Relaxed crystal structures

AgNbMo2Te6 (P63/mcm), relaxed in r2SCAN+rVV10:
{"group": "P6_3/mcm", "cell": {"a": 6.308, "c": 14.937}, "sites": [["Ag", "2b", 0, 0, 0], ["Nb", "2a", 0, 0, 0.25], ["Mo", "4c", "1/3", "2/3", 0.25], ["Te", "12k", 0.346, 0, 0.131]]}

AgIr2Te4 (P-3m1), relaxed in r2SCAN+rVV10:
{"group": "P-3m1", "cell": {"a": 4.093, "c": 11.267}, "sites": [["Ag", "1a", 0, 0, 0], ["Ir", "2c", 0, 0, 0.2674], ["Te", "2d", "1/3", "2/3", 0.1577], ["Te", "2d", "1/3", "2/3", 0.617]]}

Pb2YAgTe4 (Cmmm), relaxed in r2SCAN+rVV10:
{"group": "Cmmm", "cell": {"a": 12.619, "b": 8.931, "c": 4.481}, "sites": [["Ag", "2a", 0, 0, 0], ["Y", "2b", 0.5, 0, 0], ["Pb", "4f", 0.25, 0.25, 0.5], ["Te", "4g", 0.2517, 0, 0], ["Te", "4j", 0, 0.2527, 0.5]]}

Ag2Pb2Te3 (R-3m), relaxed in r2SCAN+rVV10:
{"group": "R-3m", "cell": {"a": 4.582, "c": 34.362}, "sites": [["Te", "3a", 0, 0, 0], ["Pb", "6c", 0, 0, 0.3873], ["Te", "6c", 0, 0, 0.2252], ["Ag", "6c", 0, 0, 0.1428]]}

Ag2Pb2Te2Se (R-3m), relaxed in r2SCAN+rVV10:
{"group": "R-3m", "cell": {"a": 4.514, "c": 33.578}, "sites": [["Se", "3a", 0, 0, 0], ["Pb", "6c", 0, 0, 0.3826], ["Te", "6c", 0, 0, 0.2274], ["Ag", "6c", 0, 0, 0.1429]]}

Ag2Pb2Te2S (R-3m), relaxed in r2SCAN+rVV10:
{"group": "R-3m", "cell": {"a": 4.47, "c": 33.153}, "sites": [["S", "3a", 0, 0, 0], ["Pb", "6c", 0, 0, 0.3798], ["Te", "6c", 0, 0, 0.2287], ["Ag", "6c", 0, 0, 0.143]]}

Ag2PbTe2 (P-3m1), relaxed in r2SCAN:
{"group": "P-3m1", "cell": {"a": 4.626, "c": 7.746}, "sites": [["Pb", "1a", 0, 0, 0], ["Te", "2d", "1/3", "2/3", 0.2401], ["Ag", "2d", "1/3", "2/3", 0.6072]]}

LiAgPbTe2 (P3m1), relaxed in r2SCAN:
{"group": "P3m1", "cell": {"a": 4.648, "c": 7.611}, "sites": [["Pb", "1a", 0, 0, 0], ["Te", "1b", "1/3", "2/3", 0.2471], ["Te", "1c", "2/3", "1/3", 0.7514], ["Ag", "1b", "1/3", "2/3", 0.6206], ["Li", "1c", "2/3", "1/3", 0.3822]]}

Li3AgPb2Te4 (P3m1), relaxed in r2SCAN+rVV10:
{"group": "P3m1", "cell": {"a": 4.61, "c": 15.099}, "sites": [["Pb", "1a", 0, 0, 0], ["Te", "1b", "1/3", "2/3", 0.1247], ["Li", "1c", "2/3", "1/3", 0.1927], ["Ag", "1b", "1/3", "2/3", 0.3118], ["Te", "1c", "2/3", "1/3", 0.3783], ["Pb", "1a", 0, 0, 0.5024], ["Te", "1b", "1/3", "2/3", 0.6276], ["Li", "1c", "2/3", "1/3", 0.6874], ["Li", "1b", "1/3", "2/3", 0.8142], ["Te", "1c", "2/3", "1/3", 0.873]]}

Li3AgPb2Te4 (P-3m1), relaxed in r2SCAN+rVV10:
{"group": "P-3m1", "cell": {"a": 9.216, "c": 7.549}, "sites": [["Pb", "1a", 0, 0, 0], ["Pb", "3e", 0.5, 0, 0], ["Te", "2d", "1/3", "2/3", 0.7521], ["Te", "6i", 0.1647, 0.8353, 0.2519], ["Ag", "2d", "1/3", "2/3", 0.3747], ["Li", "6i", 0.1689, 0.8311, 0.6228]]}
